Computed properties of AgAlP2Se5S (P1)

This crystal was built from AgGaP2S6 (C2; itself a constructed crystal) by replacing 83.3% of the S by Se in an ordered pattern, then replacing Ga by Al.

Structure relaxed by HSE06+D3 in the program VASP. Relaxed separately: r2SCAN+D3(BJ) (our DFT code).

Computing times, on virtual CPUs of a shared AMD EPYC server
Method | k-points | One run
HSE06+D3 (VASP) | 2×2×2 | not given
r2SCAN+D3(BJ) (our DFT code) | 5×5×4 | 2.5 min on 1 CPU
r2SCAN+D3(BJ)-ATM+SOC (our DFT code) | 5×5×4 | 1.7 min on 4 CPUs
RS-DDH (our DFT code) | 3×3×2 | 68 s on 1 CPU
G0W0@PBEsol (VASP) | 3×3×2 | not given
evGW0@r2SCAN (VASP) | 2×2×2 | not given
One run is the wall time to compute the 10-atom cell from scratch, at fixed geometry with those k-points, plus any analysis of its bands, orbitals and charges, which differs between methods. One run of RS-DDH (our DFT code) leaves out the run for its permittivity. Semilocal runs correct the energies, forces and stresses of HSE06+D3 (VASP) for a coarse k-mesh, and a single run's time leaves them out.

The formation energy's elemental references include orthorhombic P and the S8 molecule. HSE06+D3 (VASP): In tests on layered crystals, this functional mostly had a layer's own lattice within 1%, but put the layers 2 to 3% too far apart. The HSE06+D3 k-mesh is coarse, which can put its gap about 0.1 eV off.

Property | HSE06+D3 | r2SCAN+D3(BJ)
Band gap (eV) | 2.33 | 1.68
Formation energy (eV/atom) | n/a | −0.418
Volume per atom (Å³) | 23.45 | 22.88
Harmonic-mean electron mass (m_e) | n/a | 0.270

In HSE06+D3 the gap is indirect; the valence edge is mainly Se p and Ag d. The self-consistent evGW0@r2SCAN in the program VASP gives a band gap of 2.55 eV. rVV10 in our DFT code disagrees on the band gap, giving 0.93 eV. BEEF-vdW in the program VASP disagrees on the volume per atom, giving 25.36 Å³.

At 0 K, HSE06+D3 finds no imaginary vibration at the zone centre.

data_AgAlP2Se5S
_symmetry_space_group_name_H-M 'P1'
_symmetry_Int_Tables_number 1
_cell_length_a 6.264
_cell_length_b 6.266
_cell_length_c 7.134
_cell_angle_alpha 73.82
_cell_angle_beta 81.87
_cell_angle_gamma 60.68
loop_
_atom_site_label
_atom_site_fract_x
_atom_site_fract_y
_atom_site_fract_z
P1 0.6634 0.7224 0.8369
P2 0.6553 0.615 0.1582
Se1 0.0201 0.7086 0.7536
Se2 0.0102 0.2808 0.2498
S1 0.3636 0.549 0.2316
Se3 0.3504 0.1011 0.7542
Se4 0.6154 0.9385 0.2515
Se5 0.6224 0.4343 0.7512
Al1 0.3298 0.3384 0.0038
Ag1 0.9915 0.0009 0.0091